Relaxed surfaces of Ba4Mo3O10 (I4/mmm)

Miller indices refer to the conventional cell with roughly a = 4.1 Å, c = 30.3 Å. A slab's termination, or an adsorbate's site, needn't be the most stable one. Unless it was free, the lattice is the bulk crystal's, which may come from another functional.

A (110) slab (16 Ba, 12 Mo and 40 O atoms), relaxed in r2SCAN+U with the first 28 atoms held:
68
Lattice="5.8105 0 0 2.9053 14.5847 0 0 0 27.5251" pbc="T T F"
Mo 0 0 11.048
Ba 2.905 1.972 11.048
O 5.811 1.997 11.048
Mo 5.811 4.018 11.048
Ba 2.905 5.864 11.048
O 5.811 6.008 11.048
O 2.905 8.576 11.048
Ba 5.811 8.72 11.048
Mo 2.905 10.566 11.048
O 2.905 12.587 11.048
Ba 5.811 12.612 11.048
O 1.453 0 12.513
O 4.358 0 12.513
O 1.453 4.01 12.513
O 4.358 4.01 12.513
O 4.358 10.575 12.513
O 7.263 10.575 12.513
Mo 2.905 0 13.979
O 2.905 1.997 13.979
Ba 5.811 1.972 13.979
Mo 2.905 4.018 13.979
Ba 5.811 5.864 13.979
O 2.905 6.008 13.979
O 5.811 8.576 13.979
Ba 2.905 8.72 13.979
Mo 5.811 10.566 13.979
Ba 2.905 12.612 13.979
O 5.811 12.587 13.979
O 4.477 0 6.879
O 1.369 4.096 6.874
O 4.275 10.489 6.874
Mo 3.111 0 8.069
O 2.908 2.007 8.124
Ba 5.833 1.996 8.142
Mo 2.729 4.043 8.07
Mo 5.635 10.542 8.07
Ba 2.928 12.588 8.142
O 5.814 12.578 8.124
Ba 5.766 5.941 8.183
O 3.011 6.012 8.249
Ba 2.861 8.644 8.183
O 5.916 8.573 8.249
O 1.334 0 9.508
O 4.477 3.978 9.536
O 7.382 10.607 9.536
O 4.225 0 9.688
O 1.578 4.004 9.673
O 4.483 10.581 9.673
O 1.321 0 15.339
O 4.484 4.003 15.353
O 7.389 10.581 15.353
O 4.24 0 15.518
O 1.572 3.978 15.49
O 4.477 10.607 15.49
Ba 2.861 5.941 16.844
O 5.917 6.012 16.778
O 3.012 8.573 16.778
Ba 5.767 8.644 16.844
Ba 2.928 1.997 16.884
O 5.814 2.007 16.902
O 2.909 12.578 16.902
Ba 5.833 12.588 16.884
Mo 0.206 0 16.958
Mo 5.635 4.043 16.956
Mo 2.73 10.542 16.956
O 1.571 0 18.148
O 4.274 4.096 18.152
O 7.18 10.49 18.153

A (110) slab with H added as an adsorbate (16 Ba, 1 H, 12 Mo and 40 O atoms, net moment 1 μB), relaxed in r2SCAN+U with the first 20 atoms held:
69
Lattice="5.8105 0 0 2.9053 14.5847 0 0 0 27.5251" pbc="T T F"
O 4.477 0 6.879
O 1.369 4.096 6.873
O 4.275 10.489 6.873
Mo 3.111 0 8.068
O 2.908 2.007 8.123
Ba 5.833 1.996 8.141
Mo 2.729 4.043 8.07
Mo 5.635 10.542 8.07
Ba 2.928 12.588 8.141
O 5.814 12.578 8.123
Ba 5.766 5.941 8.182
O 3.011 6.012 8.248
Ba 2.861 8.644 8.182
O 5.916 8.573 8.248
O 1.334 0 9.507
O 4.477 3.978 9.535
O 7.382 10.607 9.535
O 4.225 0 9.688
O 1.578 4.004 9.673
O 4.483 10.581 9.673
Mo 0.018 0.002 11.042
Ba 2.91 1.983 11.028
O 5.815 2 11.046
Mo 5.804 4.032 11.034
Ba 2.912 5.878 11.042
O 5.801 6.027 10.984
O 2.901 8.554 11.012
Mo 2.896 10.56 11.044
O 2.923 12.594 11.048
Ba 5.823 8.725 11.082
Ba 5.822 12.585 11.067
O 1.553 0.013 12.46
O 1.379 4.028 12.516
O 4.273 4.046 12.48
O 4.266 10.559 12.546
O 7.211 10.558 12.473
O 4.456 0.001 12.561
Ba 5.802 2.004 13.947
Ba 5.812 5.877 13.949
Ba 2.907 8.718 13.912
Ba 2.882 12.6 13.931
Mo 2.901 0.026 13.966
O 2.904 2.024 13.951
Mo 2.891 4.022 13.955
O 2.865 6.033 14.05
Mo 5.79 10.531 14.01
O 5.77 8.437 14.087
O 5.792 12.648 14.055
O 1.271 0.024 15.304
O 4.466 4.004 15.346
O 7.409 10.509 15.386
O 1.545 3.961 15.495
O 4.205 0.082 15.556
O 4.375 10.534 15.675
Ba 2.856 5.826 16.784
O 5.919 6.023 16.791
Ba 5.826 8.656 16.809
Ba 5.769 12.639 16.819
Mo 0.153 0.084 16.927
Ba 2.91 2.013 16.88
O 5.818 2.046 16.913
Mo 5.635 4.067 16.943
O 2.762 12.664 16.889
Mo 2.753 10.734 16.974
O 3.03 8.496 17.149
O 1.539 0 18.106
O 4.273 4.103 18.149
H 2.805 8.486 18.09
O 7.332 10.423 18.266

A (110) slab with H added as an adsorbate (16 Ba, 1 H, 12 Mo and 40 O atoms, net moment 1 μB), relaxed in r2SCAN+U with the first 20 atoms held:
69
Lattice="5.8105 0 0 2.9053 14.5847 0 0 0 27.5251" pbc="T T F"
O 4.477 0 6.879
O 1.369 4.096 6.873
O 4.275 10.489 6.873
Mo 3.111 0 8.068
O 2.908 2.007 8.123
Ba 5.833 1.996 8.141
Mo 2.729 4.043 8.07
Mo 5.635 10.542 8.07
Ba 2.928 12.588 8.141
O 5.814 12.578 8.123
Ba 5.766 5.941 8.182
O 3.011 6.012 8.248
Ba 2.861 8.644 8.182
O 5.916 8.573 8.248
O 1.334 0 9.507
O 4.477 3.978 9.535
O 7.382 10.607 9.535
O 4.225 0 9.688
O 1.578 4.004 9.673
O 4.483 10.581 9.673
Ba 2.911 1.978 11.04
Mo 5.805 4.03 11.037
Ba 2.914 5.872 11.044
O 5.798 6.031 10.982
O 2.895 8.565 11.025
Mo 2.9 10.574 11.042
O 2.918 12.591 11.039
Mo 0.02 -0.001 11.053
O 5.823 1.997 11.052
Ba 5.82 8.72 11.053
Ba 5.819 12.603 11.051
O 1.375 4.038 12.519
O 4.277 4.047 12.477
O 4.279 10.581 12.536
O 7.185 10.564 12.488
O 4.467 14.565 12.462
O 7.375 14.571 12.557
O 2.914 2.003 13.934
Ba 2.93 8.714 13.887
Mo 2.928 0 13.979
Ba 5.816 1.991 13.964
Mo 2.897 4.02 13.957
Ba 5.821 5.883 13.958
O 2.88 6.033 14.036
O 5.77 8.55 13.977
Mo 5.813 10.545 13.992
Ba 2.916 12.603 14.006
O 5.844 12.584 14.021
O 1.314 0.043 15.297
O 4.479 4.013 15.323
O 7.418 10.419 15.317
O 4.23 0.065 15.519
O 1.562 3.961 15.472
O 4.487 10.568 15.516
Ba 2.85 5.833 16.806
O 5.925 6.024 16.751
Mo 0.204 0.058 16.937
Ba 2.935 1.993 16.877
O 5.818 2.053 16.89
Mo 5.635 4.058 16.934
Ba 5.771 8.704 16.908
Ba 5.83 12.593 16.95
O 2.818 12.69 16.887
Mo 2.735 10.648 16.954
O 2.93 8.468 17.32
O 1.59 0.03 18.117
O 4.277 4.106 18.142
O 7.038 10.526 18.145
H 2.632 8.516 18.242

A (110) slab with H added as an adsorbate (16 Ba, 1 H, 12 Mo and 40 O atoms, net moment 1 μB), relaxed in r2SCAN+U with the first 20 atoms held:
69
Lattice="5.8105 0 0 2.9053 14.5847 0 0 0 27.5251" pbc="T T F"
O 4.477 0 6.879
O 1.369 4.096 6.873
O 4.275 10.489 6.873
Mo 3.111 0 8.068
O 2.908 2.007 8.123
Ba 5.833 1.996 8.141
Mo 2.729 4.043 8.07
Mo 5.635 10.542 8.07
Ba 2.928 12.588 8.141
O 5.814 12.578 8.123
Ba 5.766 5.941 8.182
O 3.011 6.012 8.248
Ba 2.861 8.644 8.182
O 5.916 8.573 8.248
O 1.334 0 9.507
O 4.477 3.978 9.535
O 7.382 10.607 9.535
O 4.225 0 9.688
O 1.578 4.004 9.673
O 4.483 10.581 9.673
Ba 2.912 1.972 11.04
Mo 5.804 4.02 11.039
Ba 2.909 5.871 11.048
O 5.802 6.022 10.999
O 2.892 8.557 10.993
Mo 2.902 10.563 11.041
O 2.922 12.588 11.038
Ba 5.821 12.6 11.048
O 5.821 1.996 11.055
Ba 5.824 8.726 11.051
Mo 2.927 14.574 11.051
O 1.569 -0.001 12.454
O 1.377 4.022 12.542
O 4.263 4.043 12.491
O 4.28 10.568 12.521
O 7.191 10.574 12.479
O 7.382 14.571 12.554
Ba 5.828 1.965 13.935
Ba 5.811 5.896 13.9
Ba 2.912 8.709 13.943
O 2.933 1.997 13.962
Mo 2.909 4.001 13.989
O 5.796 8.554 13.958
Mo 5.802 10.557 13.97
Ba 2.918 12.591 14.011
O 5.819 12.59 13.987
Mo 5.835 14.58 13.98
O 2.86 5.996 14.073
O 1.322 0.097 15.28
O 4.537 3.947 15.329
O 7.385 10.528 15.327
O 4.237 0.006 15.53
O 4.471 10.566 15.458
O 1.557 3.922 15.567
O 5.843 6.131 16.643
O 3.012 8.505 16.719
Ba 2.86 5.976 16.818
Ba 5.748 8.692 16.819
Ba 2.988 1.933 16.918
Mo 5.688 4.228 16.922
Mo 2.733 10.481 16.945
O 2.991 12.451 16.906
Mo 3.144 14.481 16.941
Ba 5.858 12.579 16.952
O 5.949 2.086 17.324
O 4.664 14.561 18.111
O 4.403 4.191 18.183
O 7.198 10.444 18.161
H 6.05 2.052 18.285

A (110) slab with H added as an adsorbate (16 Ba, 1 H, 12 Mo and 40 O atoms, net moment 1 μB), relaxed in r2SCAN+U with the first 20 atoms held:
69
Lattice="5.8105 0 0 2.9053 14.5847 0 0 0 27.5251" pbc="T T F"
O 4.477 0 6.879
O 1.369 4.096 6.873
O 4.275 10.489 6.873
Mo 3.111 0 8.068
O 2.908 2.007 8.123
Ba 5.833 1.996 8.141
Mo 2.729 4.043 8.07
Mo 5.635 10.542 8.07
Ba 2.928 12.588 8.141
O 5.814 12.578 8.123
Ba 5.766 5.941 8.182
O 3.011 6.012 8.248
Ba 2.861 8.644 8.182
O 5.916 8.573 8.248
O 1.334 0 9.507
O 4.477 3.978 9.535
O 7.382 10.607 9.535
O 4.225 0 9.688
O 1.578 4.004 9.673
O 4.483 10.581 9.673
Mo 0.02 0 11.049
Ba 2.912 1.989 11.039
Mo 5.803 4.034 11.04
O 5.791 6.03 10.982
O 2.892 8.564 11.002
Mo 2.9 10.561 11.039
O 2.917 12.59 11.043
Ba 5.82 12.604 11.042
O 5.824 1.994 11.053
Ba 2.912 5.869 11.057
Ba 5.821 8.713 11.055
O 1.361 4.035 12.525
O 4.268 4.018 12.466
O 4.281 10.569 12.531
O 7.187 10.576 12.482
O 4.475 14.568 12.473
O 7.369 14.581 12.567
Ba 5.81 2 13.933
Ba 2.926 12.592 13.945
Mo 2.919 0.017 13.986
O 2.904 1.994 13.959
Mo 2.897 4.025 13.975
Ba 5.808 5.88 13.978
O 2.912 6.016 13.996
O 5.795 8.573 13.983
Ba 2.918 8.691 13.951
Mo 5.81 10.556 13.973
O 5.84 12.601 14.019
O 1.285 0.074 15.322
O 4.494 3.893 15.285
O 7.404 10.571 15.32
O 1.571 3.991 15.489
O 4.481 10.595 15.482
O 4.251 0.047 15.6
O 5.769 6.194 16.701
O 2.988 8.571 16.767
O 2.976 12.519 16.812
Ba 2.874 2.079 16.911
Mo 5.614 4.185 16.915
Ba 2.845 5.95 16.891
Ba 5.752 8.656 16.871
Mo 2.743 10.496 16.928
Ba 5.856 12.564 16.86
Mo 3.083 14.439 16.95
O 5.674 1.957 17.32
O 4.112 4.116 18.121
O 7.234 10.538 18.163
O 4.43 14.525 18.155
H 5.575 2.043 18.279

A (110) slab with H added as an adsorbate (16 Ba, 1 H, 12 Mo and 40 O atoms, net moment 1 μB), relaxed in r2SCAN+U with the first 20 atoms held:
69
Lattice="5.8105 0 0 2.9053 14.5847 0 0 0 27.5251" pbc="T T F"
O 4.477 0 6.879
O 1.369 4.096 6.873
O 4.275 10.489 6.873
Mo 3.111 0 8.068
O 2.908 2.007 8.123
Ba 5.833 1.996 8.141
Mo 2.729 4.043 8.07
Mo 5.635 10.542 8.07
Ba 2.928 12.588 8.141
O 5.814 12.578 8.123
Ba 5.766 5.941 8.182
O 3.011 6.012 8.248
Ba 2.861 8.644 8.182
O 5.916 8.573 8.248
O 1.334 0 9.507
O 4.477 3.978 9.535
O 7.382 10.607 9.535
O 4.225 0 9.688
O 1.578 4.004 9.673
O 4.483 10.581 9.673
Mo 0.021 0 11.049
Ba 2.914 1.983 11.042
O 5.824 1.996 11.047
Mo 5.805 4.026 11.041
O 5.798 6.028 10.994
O 2.892 8.559 10.991
Ba 5.821 8.712 11.048
Mo 2.904 10.56 11.042
O 2.918 12.588 11.043
Ba 5.818 12.605 11.038
Ba 2.914 5.869 11.052
O 1.374 4.028 12.531
O 4.278 4.031 12.48
O 4.285 10.56 12.52
O 7.193 10.554 12.501
O 4.474 14.578 12.454
O 7.376 14.58 12.553
Ba 2.911 8.698 13.947
O 2.929 1.992 13.961
Ba 5.822 1.988 13.968
Mo 2.903 4.021 13.974
Ba 5.823 5.877 13.962
O 2.885 6.021 14.016
O 5.774 8.567 14.021
Mo 5.813 10.56 13.967
Ba 2.909 12.604 13.974
O 5.827 12.584 13.979
Mo 5.836 14.581 13.971
O 1.315 0.011 15.278
O 4.502 4.008 15.319
O 7.336 10.552 15.397
O 4.235 0.004 15.528
O 1.586 3.966 15.497
O 4.431 10.622 15.474
O 3.047 8.559 16.663
Ba 2.884 5.949 16.83
O 5.929 6.014 16.763
O 2.926 12.581 16.814
Ba 2.945 1.994 16.88
O 5.825 2.004 16.885
Mo 5.65 4.043 16.935
Ba 5.818 8.653 16.873
Mo 2.876 10.526 16.923
Ba 5.863 12.552 16.924
Mo 3.129 14.579 16.918
H 4.304 10.522 18.032
O 4.289 4.089 18.131
O 4.506 14.569 18.096
O 7.455 10.488 18.166

A (110) slab with H added as an adsorbate (16 Ba, 1 H, 12 Mo and 40 O atoms, net moment 1 μB), relaxed in r2SCAN+U with the first 20 atoms held:
69
Lattice="5.8105 0 0 2.9053 14.5847 0 0 0 27.5251" pbc="T T F"
O 4.477 0 6.879
O 1.369 4.096 6.873
O 4.275 10.489 6.873
Mo 3.111 0 8.068
O 2.908 2.007 8.123
Ba 5.833 1.996 8.141
Mo 2.729 4.043 8.07
Mo 5.635 10.542 8.07
Ba 2.928 12.588 8.141
O 5.814 12.578 8.123
Ba 5.766 5.941 8.182
O 3.011 6.012 8.248
Ba 2.861 8.644 8.182
O 5.916 8.573 8.248
O 1.334 0 9.507
O 4.477 3.978 9.535
O 7.382 10.607 9.535
O 4.225 0 9.688
O 1.578 4.004 9.673
O 4.483 10.581 9.673
Ba 2.913 1.986 11.04
O 5.823 1.995 11.049
Mo 5.804 4.025 11.039
O 5.796 6.024 10.991
O 2.891 8.56 10.99
Mo 2.898 10.56 11.039
O 2.918 12.59 11.049
Ba 5.818 12.599 11.04
Mo 0.019 0 11.052
Ba 2.913 5.872 11.053
Ba 5.818 8.712 11.053
O 1.559 0 12.487
O 1.369 4.02 12.524
O 4.279 4.024 12.482
O 4.274 10.565 12.524
O 7.184 10.561 12.482
O 4.471 0 12.557
Mo 2.933 0 13.967
O 2.929 1.996 13.973
Ba 5.824 2.003 13.986
Mo 2.89 4.032 13.968
Ba 5.808 5.875 13.953
O 2.874 6.025 13.991
O 5.78 8.56 13.991
Ba 2.903 8.709 13.953
Mo 5.796 10.553 13.968
Ba 2.919 12.582 13.986
O 5.834 12.589 13.974
O 4.467 4.021 15.323
O 7.372 10.564 15.323
O 1.425 0 15.394
O 1.552 3.982 15.468
O 4.458 10.603 15.469
O 4.257 0 15.552
O 5.899 6.041 16.728
O 2.994 8.543 16.728
Mo 0.099 0 16.842
Ba 2.874 2.057 16.845
Ba 2.819 5.963 16.821
Ba 5.724 8.622 16.821
Ba 5.779 12.529 16.844
O 5.846 2.086 16.98
Mo 5.591 4.074 16.957
Mo 2.686 10.511 16.957
O 2.941 12.498 16.979
O 4.213 4.132 18.141
O 7.118 10.453 18.141
O 1.803 0 18.218
H 1.546 0 19.142

A (110) slab with H added as an adsorbate (16 Ba, 1 H, 12 Mo and 40 O atoms, net moment 1 μB), relaxed in r2SCAN+U with the first 20 atoms held:
69
Lattice="5.8105 0 0 2.9053 14.5847 0 0 0 27.5251" pbc="T T F"
O 4.477 0 6.879
O 1.369 4.096 6.873
O 4.275 10.489 6.873
Mo 3.111 0 8.068
O 2.908 2.007 8.123
Ba 5.833 1.996 8.141
Mo 2.729 4.043 8.07
Mo 5.635 10.542 8.07
Ba 2.928 12.588 8.141
O 5.814 12.578 8.123
Ba 5.766 5.941 8.182
O 3.011 6.012 8.248
Ba 2.861 8.644 8.182
O 5.916 8.573 8.248
O 1.334 0 9.507
O 4.477 3.978 9.535
O 7.382 10.607 9.535
O 4.225 0 9.688
O 1.578 4.004 9.673
O 4.483 10.581 9.673
Mo 0.021 0.003 11.048
Ba 2.915 1.989 11.038
O 5.824 1.997 11.039
Mo 5.806 4.027 11.038
O 5.799 6.029 10.989
O 2.889 8.562 11.006
Mo 2.9 10.563 11.046
Ba 5.817 12.608 11.04
Ba 2.916 5.872 11.051
Ba 5.82 8.714 11.054
O 2.919 12.589 11.053
O 1.56 0.005 12.459
O 4.469 0 12.549
O 1.378 4.027 12.522
O 4.283 4.033 12.476
O 4.276 10.556 12.537
O 7.186 10.56 12.506
Mo 2.931 0.013 13.964
O 2.932 2.002 13.955
Ba 5.825 1.991 13.974
Mo 2.903 4.031 13.97
Ba 5.824 5.866 13.95
O 2.891 6.033 14.001
O 5.795 8.567 14.017
Ba 2.911 8.701 13.967
Mo 5.803 10.57 13.974
Ba 2.91 12.625 13.989
O 5.816 12.595 13.968
O 1.336 0.017 15.302
O 4.494 4.019 15.324
O 7.302 10.603 15.407
O 4.249 0.019 15.506
O 1.581 3.97 15.472
O 4.469 10.61 15.514
O 5.944 6.001 16.75
O 3.06 8.475 16.809
Ba 5.831 8.567 16.79
Mo 2.849 10.512 16.834
Mo 0.234 0.012 16.948
Ba 2.947 2.006 16.869
O 5.834 2.026 16.864
Mo 5.653 4.035 16.937
Ba 2.887 5.922 16.855
Ba 5.881 12.629 16.857
O 2.838 12.657 16.98
O 1.641 0.024 18.112
O 4.321 4.085 18.164
O 6.96 10.482 18.227
H 7.221 10.588 19.144

A (110) slab (16 Ba, 12 Mo and 40 O atoms), relaxed in r2SCAN+U with the first 20 atoms held:
68
Lattice="5.8105 0 0 2.9053 14.5847 0 0 0 27.5251" pbc="T T F"
O 4.477 0 6.879
O 1.369 4.096 6.873
O 4.275 10.489 6.873
Mo 3.111 0 8.068
O 2.908 2.007 8.123
Ba 5.833 1.996 8.141
Mo 2.729 4.043 8.07
Mo 5.635 10.542 8.07
Ba 2.928 12.588 8.141
O 5.814 12.578 8.123
Ba 5.766 5.941 8.182
O 3.011 6.012 8.248
Ba 2.861 8.644 8.182
O 5.916 8.573 8.248
O 1.334 0 9.507
O 4.477 3.978 9.535
O 7.382 10.607 9.535
O 4.225 0 9.688
O 1.578 4.004 9.673
O 4.483 10.581 9.673
Mo 0.021 0 11.049
Ba 2.912 1.984 11.039
O 5.824 1.997 11.046
Mo 5.803 4.026 11.041
O 5.797 6.026 10.997
O 2.892 8.559 10.997
Mo 2.898 10.559 11.041
O 2.918 12.588 11.046
Ba 5.817 12.601 11.039
Ba 2.911 5.871 11.053
Ba 5.816 8.714 11.053
O 1.567 0 12.456
O 1.371 4.028 12.534
O 4.274 4.033 12.481
O 4.277 10.557 12.534
O 7.179 10.552 12.481
O 4.471 0 12.554
Mo 2.93 0 13.965
O 2.924 1.996 13.967
Ba 5.82 1.984 13.973
Mo 2.899 4.023 13.977
Ba 5.819 5.875 13.957
O 2.883 6.022 14.029
O 5.789 8.562 14.029
Ba 2.914 8.71 13.957
Mo 5.804 10.562 13.977
Ba 2.915 12.601 13.972
O 5.829 12.589 13.967
O 1.321 0 15.298
O 4.498 4.004 15.316
O 7.404 10.581 15.315
O 4.241 0 15.524
O 1.579 3.964 15.501
O 4.485 10.62 15.502
Ba 2.858 5.945 16.837
O 5.917 6.007 16.764
O 3.012 8.577 16.764
Ba 5.763 8.639 16.838
Mo 0.21 0 16.93
Ba 2.931 1.995 16.878
O 5.815 2.005 16.886
Mo 5.636 4.042 16.934
Mo 2.731 10.543 16.934
O 2.91 12.579 16.885
Ba 5.836 12.591 16.878
O 1.58 0 18.118
O 4.267 4.089 18.126
O 7.173 10.496 18.125
